Relaxed structures: Fm-3m LiH(100) on I4/mmm Ba2ZrO4(001)

2 cells of LiH(100) on 1 of Ba2ZrO4(001), with [010] along [010]; the film is strained by +4.8% and +4.8% in the plane and −2.1% along its normal. The learned potential PET-MAD placed the film on the substrate, for up to three pairs of terminations. DFT then relaxed up to 6 Å on each side of the interface, with the rest of the substrate held and the rest of the film rigid, and the same atoms of each slab alone.

The interface (6 Ba, 18 H, 18 Li, 12 O and 3 Zr atoms), relaxed in r2SCAN+rVV10:
57
Lattice="4.1816 0 0 0 4.1816 0 0 0 50.4" pbc="T T F"
O 4.17 0.004 7.312
Ba 2.094 2.093 7.43
Zr 4.179 0.002 9.376
O 4.175 2.093 9.382
O 2.086 4.179 9.38
Ba 2.088 2.091 11.385
O 4.176 0.008 11.526
O 2.091 2.091 13.989
Ba 0 0 14.126
O 2.091 0 16.108
O 0 2.091 16.108
Zr 2.091 2.091 16.108
Ba 0 0 18.09
O 2.091 2.091 18.227
O 0.009 0.006 20.697
Ba 2.095 2.093 20.832
Zr 0.005 0.002 22.825
O 2.098 0.004 22.825
O 0.007 2.095 22.825
Ba 2.09 2.086 24.793
O 0.016 0.014 24.904
Li 0.017 0.017 26.818
H 2.115 0.028 27.311
H 0.028 2.118 27.311
Li 2.119 2.131 27.745
H 0.028 0.031 29.479
Li 2.119 0.035 29.459
Li 0.028 2.122 29.459
H 2.119 2.123 29.501
Li 0.029 0.033 31.418
H 2.12 0.033 31.431
H 0.029 2.124 31.431
Li 2.12 2.125 31.451
H 0.029 0.034 33.403
Li 2.12 0.034 33.403
Li 0.029 2.125 33.403
H 2.12 2.125 33.403
Li 0.029 0.034 35.357
H 2.12 0.034 35.357
H 0.029 2.125 35.357
Li 2.12 2.125 35.357
H 0.029 0.034 37.311
Li 2.12 0.034 37.311
Li 0.029 2.125 37.311
H 2.12 2.125 37.311
Li 0.029 0.034 39.265
H 2.12 0.034 39.265
H 0.029 2.125 39.265
Li 2.12 2.125 39.265
H 0.029 0.034 41.206
Li 2.128 0.039 41.216
Li 0.037 2.13 41.216
H 2.12 2.125 41.206
Li 0.032 0.035 43.112
Li 2.123 2.125 43.112
H 2.123 0.033 43.183
H 0.032 2.124 43.183

The strained slab of Fm-3m LiH(100) alone (18 H and 18 Li atoms), relaxed in r2SCAN+rVV10:
36
Lattice="4.1816 0 0 0 4.1816 0 0 0 28.8" pbc="T T F"
Li 0.035 0.038 6.612
H 2.125 0.038 6.554
H 0.034 2.129 6.555
Li 2.126 2.129 6.612
H 0.034 0.039 8.53
Li 2.124 0.038 8.522
Li 0.032 2.128 8.522
H 2.125 2.13 8.53
Li 0.032 0.038 10.48
H 2.124 0.039 10.48
H 0.034 2.129 10.48
Li 2.123 2.128 10.48
H 0.032 0.038 12.43
Li 2.123 0.038 12.43
Li 0.032 2.129 12.43
H 2.123 2.129 12.43
Li 0.032 0.038 14.383
H 2.123 0.038 14.383
H 0.032 2.129 14.383
Li 2.123 2.129 14.383
H 0.032 0.038 16.338
Li 2.123 0.038 16.338
Li 0.032 2.129 16.338
H 2.123 2.129 16.338
Li 0.032 0.038 18.291
H 2.123 0.038 18.291
H 0.032 2.129 18.291
Li 2.123 2.129 18.291
H 0.032 0.038 20.232
Li 2.131 0.043 20.242
Li 0.04 2.134 20.242
H 2.123 2.129 20.232
Li 0.035 0.038 22.139
Li 2.126 2.129 22.139
H 2.126 0.037 22.21
H 0.035 2.128 22.21
